Relaxed structures from a DFT study of Al at the Σ9 (114)[1-10] symmetric tilt grain boundary in bcc Mo

They can include metastable forms and reference structures, such as a clean host or a free molecule. Learned potentials proposed many of the starting structures, and made any amorphous part.

A slab (1 Al and 144 Mo atoms), relaxed in r2SCAN with the first 20 atoms held:
145
Lattice="8.9117 0 0 0 9.4523 0 0 0 38.85" pbc="T T F"
Mo 3.34 0.533 18.124
Mo 7.796 0.533 18.124
Mo 1.112 5.259 18.124
Mo 5.568 5.259 18.124
Mo 3.34 3.082 18.81
Mo 7.796 3.082 18.81
Mo 1.112 7.808 18.81
Mo 5.568 7.808 18.81
Mo 1.112 3.729 20.151
Mo 5.568 3.729 20.151
Mo 3.34 8.455 20.151
Mo 7.796 8.455 20.151
Mo 1.112 1.107 20.379
Mo 5.568 1.107 20.379
Mo 3.34 5.833 20.379
Mo 7.796 5.833 20.379
Mo 3.34 3.213 21.536
Mo 7.796 3.213 21.536
Mo 1.112 7.939 21.536
Mo 5.568 7.939 21.536
Al 7.794 3.056 5.685
Mo 1.091 1.146 6.469
Mo 5.585 1.146 6.469
Mo 3.339 5.701 6.492
Mo 7.794 5.682 6.486
Mo 1.115 3.575 7.086
Mo 5.561 3.575 7.087
Mo 3.337 8.256 7.136
Mo 7.793 8.252 7.17
Mo 3.337 1.511 7.731
Mo 7.794 1.468 7.799
Mo 1.121 6.223 7.767
Mo 5.554 6.222 7.767
Mo 1.124 8.861 8.446
Mo 5.554 8.861 8.445
Mo 3.338 4.155 8.487
Mo 7.794 4.154 8.463
Mo 1.118 2.079 9.298
Mo 5.559 2.079 9.298
Mo 3.338 6.808 9.272
Mo 7.794 6.822 9.262
Mo 1.113 4.688 10.004
Mo 5.562 4.688 10.004
Mo 3.337 9.412 9.992
Mo 7.794 9.414 10.022
Mo 3.338 2.573 10.742
Mo 1.113 7.309 10.743
Mo 5.564 7.309 10.744
Mo 7.794 2.571 10.754
Mo 1.114 0.461 11.468
Mo 5.564 0.461 11.468
Mo 3.339 5.191 11.481
Mo 7.794 5.188 11.473
Mo 3.339 7.822 12.242
Mo 7.795 7.821 12.243
Mo 1.11 3.096 12.252
Mo 5.568 3.096 12.252
Mo 3.339 0.998 12.956
Mo 7.795 1.001 12.961
Mo 1.111 5.72 12.963
Mo 5.566 5.72 12.963
Mo 3.339 3.631 13.727
Mo 7.795 3.634 13.728
Mo 1.111 8.36 13.724
Mo 5.568 8.36 13.724
Mo 1.111 1.521 14.445
Mo 5.567 1.521 14.445
Mo 7.795 6.248 14.449
Mo 3.34 6.249 14.451
Mo 1.112 4.147 15.205
Mo 5.568 4.147 15.205
Mo 3.34 8.87 15.203
Mo 7.796 8.869 15.206
Mo 3.34 2.022 15.926
Mo 7.797 2.021 15.927
Mo 1.113 6.75 15.926
Mo 5.568 6.75 15.926
Mo 3.341 4.678 16.702
Mo 7.797 4.678 16.701
Mo 1.113 9.404 16.705
Mo 5.569 9.404 16.705
Mo 1.113 2.558 17.423
Mo 5.569 2.558 17.423
Mo 3.341 7.283 17.426
Mo 7.797 7.283 17.425
Mo 3.34 0.647 22.167
Mo 7.796 0.647 22.167
Mo 1.112 5.373 22.167
Mo 5.568 5.373 22.167
Mo 1.113 2.683 22.931
Mo 5.569 2.683 22.931
Mo 3.341 7.41 22.932
Mo 7.796 7.41 22.932
Mo 1.112 0.083 23.63
Mo 5.568 0.083 23.63
Mo 3.34 4.809 23.63
Mo 7.796 4.809 23.63
Mo 3.338 2.154 24.423
Mo 7.794 2.154 24.423
Mo 1.11 6.88 24.423
Mo 5.566 6.88 24.423
Mo 1.11 4.277 25.135
Mo 5.566 4.277 25.135
Mo 3.338 9.003 25.135
Mo 7.794 9.003 25.135
Mo 1.11 1.645 25.885
Mo 5.566 1.645 25.885
Mo 3.338 6.371 25.885
Mo 7.794 6.371 25.885
Mo 3.338 3.755 26.596
Mo 7.794 3.755 26.596
Mo 1.11 8.481 26.596
Mo 5.566 8.481 26.596
Mo 3.337 1.112 27.388
Mo 7.793 1.112 27.388
Mo 1.109 5.838 27.388
Mo 5.565 5.838 27.388
Mo 1.109 3.228 28.104
Mo 5.565 3.228 28.104
Mo 3.337 7.954 28.104
Mo 7.793 7.954 28.104
Mo 1.108 0.615 28.847
Mo 5.564 0.615 28.847
Mo 3.336 5.341 28.847
Mo 7.792 5.341 28.847
Mo 3.337 2.734 29.561
Mo 7.793 2.734 29.561
Mo 1.109 7.46 29.561
Mo 5.565 7.46 29.561
Mo 3.337 0.068 30.401
Mo 7.792 0.068 30.401
Mo 1.109 4.794 30.401
Mo 5.565 4.794 30.401
Mo 1.108 2.153 31.093
Mo 5.564 2.153 31.093
Mo 3.336 6.879 31.093
Mo 7.792 6.879 31.093
Mo 3.335 4.17 31.713
Mo 7.791 4.17 31.713
Mo 1.107 8.897 31.713
Mo 5.563 8.897 31.713
Mo 3.336 1.712 32.356
Mo 7.792 1.712 32.356
Mo 1.108 6.438 32.356
Mo 5.564 6.438 32.356

A slab (1 Al and 143 Mo atoms), relaxed in r2SCAN with the first 20 atoms held:
144
Lattice="8.9117 0 0 0 9.4523 0 0 0 38.85" pbc="T T F"
Mo 3.34 0.533 18.124
Mo 7.796 0.533 18.124
Mo 1.112 5.259 18.124
Mo 5.568 5.259 18.124
Mo 3.34 3.082 18.81
Mo 7.796 3.082 18.81
Mo 1.112 7.808 18.81
Mo 5.568 7.808 18.81
Mo 1.112 3.729 20.151
Mo 5.568 3.729 20.151
Mo 3.34 8.455 20.151
Mo 7.796 8.455 20.151
Mo 1.112 1.107 20.379
Mo 5.568 1.107 20.379
Mo 3.34 5.833 20.379
Mo 7.796 5.833 20.379
Mo 3.34 3.213 21.536
Mo 7.796 3.213 21.536
Mo 1.112 7.939 21.536
Mo 5.568 7.939 21.536
Al 1.11 0.946 6.46
Mo 5.565 1.086 6.485
Mo 3.329 5.811 6.499
Mo 7.805 5.81 6.499
Mo 5.565 3.55 7.133
Mo 3.288 8.267 7.146
Mo 7.844 8.266 7.146
Mo 1.107 3.563 7.174
Mo 5.565 6.263 7.749
Mo 3.394 1.517 7.776
Mo 7.735 1.516 7.775
Mo 1.109 6.21 7.766
Mo 5.566 8.866 8.434
Mo 3.333 4.164 8.456
Mo 7.799 4.165 8.456
Mo 1.109 8.818 8.538
Mo 1.11 2.077 9.218
Mo 5.566 2.092 9.283
Mo 3.348 6.812 9.291
Mo 7.783 6.812 9.291
Mo 1.11 4.71 10.016
Mo 5.564 4.694 9.998
Mo 3.344 9.432 10.011
Mo 7.786 9.432 10.011
Mo 5.566 7.304 10.748
Mo 3.332 2.583 10.751
Mo 7.801 2.583 10.752
Mo 1.11 7.307 10.756
Mo 1.11 0.469 11.478
Mo 5.566 0.468 11.467
Mo 3.336 5.191 11.475
Mo 7.796 5.191 11.475
Mo 1.111 3.089 12.224
Mo 5.567 3.097 12.237
Mo 3.336 7.827 12.248
Mo 7.797 7.827 12.248
Mo 3.34 1.002 12.962
Mo 7.793 1.002 12.962
Mo 1.11 5.721 12.976
Mo 5.566 5.727 12.96
Mo 3.341 3.634 13.73
Mo 7.792 3.634 13.731
Mo 1.111 8.36 13.721
Mo 5.567 8.364 13.726
Mo 1.111 1.525 14.45
Mo 5.567 1.521 14.448
Mo 3.341 6.249 14.449
Mo 7.793 6.248 14.449
Mo 1.112 4.145 15.196
Mo 5.568 4.145 15.198
Mo 3.338 8.873 15.206
Mo 7.796 8.872 15.206
Mo 3.34 2.026 15.925
Mo 7.796 2.026 15.925
Mo 5.568 6.749 15.928
Mo 1.112 6.75 15.933
Mo 3.34 4.679 16.707
Mo 7.797 4.68 16.706
Mo 1.113 9.407 16.701
Mo 5.568 9.406 16.703
Mo 1.113 2.558 17.427
Mo 5.569 2.559 17.424
Mo 3.34 7.285 17.423
Mo 7.798 7.285 17.423
Mo 3.34 0.647 22.167
Mo 7.796 0.647 22.167
Mo 1.112 5.373 22.167
Mo 5.568 5.373 22.167
Mo 1.113 2.683 22.932
Mo 5.569 2.684 22.932
Mo 3.341 7.409 22.931
Mo 7.797 7.41 22.931
Mo 1.112 0.083 23.63
Mo 5.568 0.083 23.63
Mo 3.34 4.809 23.63
Mo 7.796 4.809 23.63
Mo 3.339 2.154 24.423
Mo 7.795 2.154 24.423
Mo 1.111 6.88 24.423
Mo 5.567 6.88 24.423
Mo 1.111 4.277 25.135
Mo 5.567 4.277 25.135
Mo 3.339 9.003 25.135
Mo 7.795 9.003 25.135
Mo 1.111 1.645 25.885
Mo 5.566 1.645 25.885
Mo 3.339 6.372 25.885
Mo 7.794 6.372 25.885
Mo 3.339 3.755 26.596
Mo 7.795 3.755 26.596
Mo 1.111 8.481 26.596
Mo 5.567 8.481 26.596
Mo 3.338 1.112 27.387
Mo 7.794 1.112 27.387
Mo 1.11 5.839 27.388
Mo 5.566 5.839 27.388
Mo 1.11 3.228 28.104
Mo 5.566 3.228 28.104
Mo 3.338 7.955 28.104
Mo 7.794 7.955 28.104
Mo 1.109 0.616 28.847
Mo 5.565 0.616 28.847
Mo 3.337 5.342 28.847
Mo 7.793 5.342 28.847
Mo 3.338 2.734 29.561
Mo 7.794 2.734 29.561
Mo 1.11 7.46 29.561
Mo 5.566 7.46 29.561
Mo 3.338 0.068 30.401
Mo 7.794 0.068 30.401
Mo 1.11 4.794 30.401
Mo 5.566 4.794 30.401
Mo 1.11 2.154 31.093
Mo 5.566 2.154 31.093
Mo 3.338 6.88 31.093
Mo 7.794 6.88 31.093
Mo 3.337 4.171 31.712
Mo 7.793 4.171 31.712
Mo 1.109 8.897 31.713
Mo 5.565 8.897 31.713
Mo 3.338 1.713 32.356
Mo 7.794 1.712 32.356
Mo 1.11 6.439 32.356
Mo 5.566 6.439 32.356

A slab (1 Al and 143 Mo atoms), relaxed in r2SCAN with the first 20 atoms held:
144
Lattice="8.9117 0 0 0 9.4523 0 0 0 38.85" pbc="T T F"
Mo 3.34 0.533 18.124
Mo 7.796 0.533 18.124
Mo 1.112 5.259 18.124
Mo 5.568 5.259 18.124
Mo 3.34 3.082 18.81
Mo 7.796 3.082 18.81
Mo 1.112 7.808 18.81
Mo 5.568 7.808 18.81
Mo 1.112 3.729 20.151
Mo 5.568 3.729 20.151
Mo 3.34 8.455 20.151
Mo 7.796 8.455 20.151
Mo 1.112 1.107 20.379
Mo 5.568 1.107 20.379
Mo 3.34 5.833 20.379
Mo 7.796 5.833 20.379
Mo 3.34 3.213 21.536
Mo 7.796 3.213 21.536
Mo 1.112 7.939 21.536
Mo 5.568 7.939 21.536
Mo 1.112 1.049 6.499
Mo 5.568 1.049 6.499
Mo 3.34 5.775 6.499
Mo 7.795 5.775 6.499
Mo 1.111 3.508 7.138
Mo 5.566 3.507 7.138
Mo 3.338 8.233 7.138
Mo 7.794 8.234 7.138
Mo 3.337 1.495 7.761
Mo 7.793 1.495 7.761
Mo 1.111 6.221 7.761
Mo 5.567 6.221 7.761
Mo 3.34 4.136 8.455
Mo 7.796 4.136 8.455
Mo 1.111 8.862 8.455
Mo 5.567 8.862 8.455
Mo 1.111 2.075 9.288
Mo 5.567 2.075 9.288
Mo 3.339 6.801 9.288
Mo 7.795 6.801 9.289
Mo 1.111 4.682 10.007
Mo 5.566 4.682 10.007
Mo 3.338 9.408 10.007
Mo 7.794 9.408 10.007
Mo 3.339 2.569 10.751
Mo 7.795 2.569 10.751
Mo 1.111 7.295 10.751
Mo 5.567 7.295 10.751
Mo 1.111 0.455 11.475
Mo 5.567 0.455 11.475
Mo 3.34 5.181 11.475
Mo 7.795 5.181 11.475
Mo 1.112 3.088 12.249
Mo 5.568 3.088 12.249
Mo 3.34 7.815 12.249
Mo 7.795 7.815 12.249
Mo 3.339 0.99 12.962
Mo 7.795 0.99 12.962
Mo 1.111 5.716 12.962
Mo 5.567 5.716 12.962
Mo 3.34 3.628 13.725
Mo 7.795 3.628 13.725
Mo 1.112 8.354 13.725
Mo 5.568 8.354 13.725
Mo 1.112 1.516 14.448
Mo 5.568 1.516 14.448
Mo 3.34 6.242 14.448
Mo 7.796 6.242 14.449
Mo 1.113 4.14 15.205
Mo 5.568 4.14 15.205
Mo 3.341 8.866 15.205
Mo 7.796 8.866 15.205
Mo 3.341 2.018 15.927
Mo 7.797 2.019 15.926
Mo 1.113 6.745 15.927
Mo 5.569 6.745 15.927
Mo 3.341 4.676 16.703
Mo 7.797 4.676 16.703
Mo 1.113 9.401 16.703
Mo 5.569 9.401 16.703
Mo 1.113 2.556 17.424
Mo 5.569 2.556 17.424
Mo 3.341 7.282 17.425
Mo 7.797 7.283 17.426
Mo 3.341 0.645 22.167
Mo 7.797 0.648 22.162
Mo 1.114 5.373 22.166
Mo 5.567 5.373 22.166
Mo 1.114 2.683 22.93
Mo 5.57 2.683 22.93
Mo 3.342 7.407 22.935
Mo 7.797 7.409 22.941
Mo 1.114 0.085 23.627
Mo 5.568 0.085 23.628
Mo 3.341 4.808 23.631
Mo 7.798 4.809 23.627
Mo 3.34 2.154 24.423
Mo 7.796 2.155 24.427
Mo 1.113 6.88 24.418
Mo 5.568 6.88 24.418
Mo 1.111 4.279 25.133
Mo 5.57 4.279 25.133
Mo 3.34 9.004 25.136
Mo 7.796 9.001 25.126
Mo 1.112 1.649 25.887
Mo 5.568 1.648 25.886
Mo 3.34 6.372 25.894
Mo 7.796 6.368 25.904
Mo 3.34 3.756 26.608
Mo 7.795 3.756 26.589
Mo 1.111 8.482 26.592
Mo 5.569 8.482 26.592
Mo 3.34 1.112 27.385
Mo 7.795 1.114 27.384
Mo 1.11 5.836 27.379
Mo 5.569 5.837 27.38
Mo 1.115 3.228 28.099
Mo 5.563 3.229 28.099
Mo 7.795 7.946 28.091
Mo 3.339 7.954 28.111
Mo 1.117 0.622 28.854
Mo 5.56 0.622 28.854
Mo 3.339 5.341 28.851
Mo 7.794 5.308 28.891
Mo 7.795 2.722 29.547
Mo 3.34 2.728 29.578
Mo 1.114 7.456 29.556
Mo 5.564 7.457 29.555
Mo 7.795 0.045 30.352
Mo 3.338 0.086 30.405
Mo 1.142 4.822 30.365
Mo 5.535 4.822 30.367
Mo 1.051 2.163 31.103
Mo 5.627 2.163 31.103
Mo 3.338 6.899 31.119
Mo 7.796 6.89 31.081
Mo 3.34 4.127 31.702
Mo 1.108 8.906 31.72
Mo 5.569 8.907 31.719
Al 7.795 4.191 31.85
Mo 7.796 1.426 32.34
Mo 3.34 1.7 32.35
Mo 1.093 6.422 32.339
Mo 5.586 6.424 32.338
